VMo5Sn2 (P-4m2)

VMo5Sn2 was modelled from VMo5Ge2 (P-4m2; itself a constructed crystal) by replacing Ge by Sn.

r2SCAN: meta-GGA DFT (VASP), gave the structure
HSE06: hybrid DFT (VASP), at the r2SCAN geometry
PBEsol: plane-wave DFT (VASP), relaxed for itself
MACE-MPA-0: machine-learned potential, relaxed for itself

Computing times, on virtual CPUs of a shared Intel Xeon server
Method | k-points | One run
r2SCAN (VASP) | 7×7×7 | not given
r2SCAN (GPAW) | 7×7×7 | 2.3 min on 8 CPUs
PBEsol (VASP) | 7×7×7 | not given
TM (VASP) | 7×7×7 | not given
r2SCAN+rVV10 (VASP) | 7×7×7 | not given
HSE06 (VASP) | 6×6×6 | not given
MACE-MPA-0 | n/a | under 1 s on 1 CPU
One run is the wall time to compute the 8-atom cell from scratch, at fixed geometry with those k-points, plus any analysis of its bands, orbitals and charges, which differs between methods. HSE06 (VASP) takes its exact exchange from every second k-point along each axis.

HSE06 tends to make a metal's bands too wide and its moments too large, so a GGA is often nearer to measurement. The density of states is a broadened average over interpolated bands, and can be 20% or more from the value at the Fermi level itself.

Formation energy (eV/atom): r2SCAN gives −0.002, PBEsol gives −0.044, MACE-MPA-0 gives 0.004
Volume per atom (Å³): r2SCAN gives 16.30, PBEsol gives 15.98, MACE-MPA-0 gives 16.46
Bulk modulus (GPa): MACE-MPA-0 gives 233
Density of states at E_F (states/eV per atom): r2SCAN gives 0.56, HSE06 gives 0.45, PBEsol gives 0.57

It has no band gap in r2SCAN, and the states at the Fermi level are mainly Mo d and V d. It has none in HSE06 either.

At 0 K, MACE-MPA-0 finds no imaginary vibration in a supercell of 64 atoms.

The crystal is tetragonal (P-4m2). Its primitive cell in extended XYZ format, in Å:
8
Lattice="5.0884 0 0 0 5.0884 0 0 0 5.0368" pbc="T T T"
V 0 0 0
Sn 2.544 0 3.808
Sn 0 2.544 1.229
Mo 0 0 2.518
Mo 2.544 1.272 1.272
Mo 1.272 2.544 3.765
Mo 2.544 3.816 1.272
Mo 3.816 2.544 3.765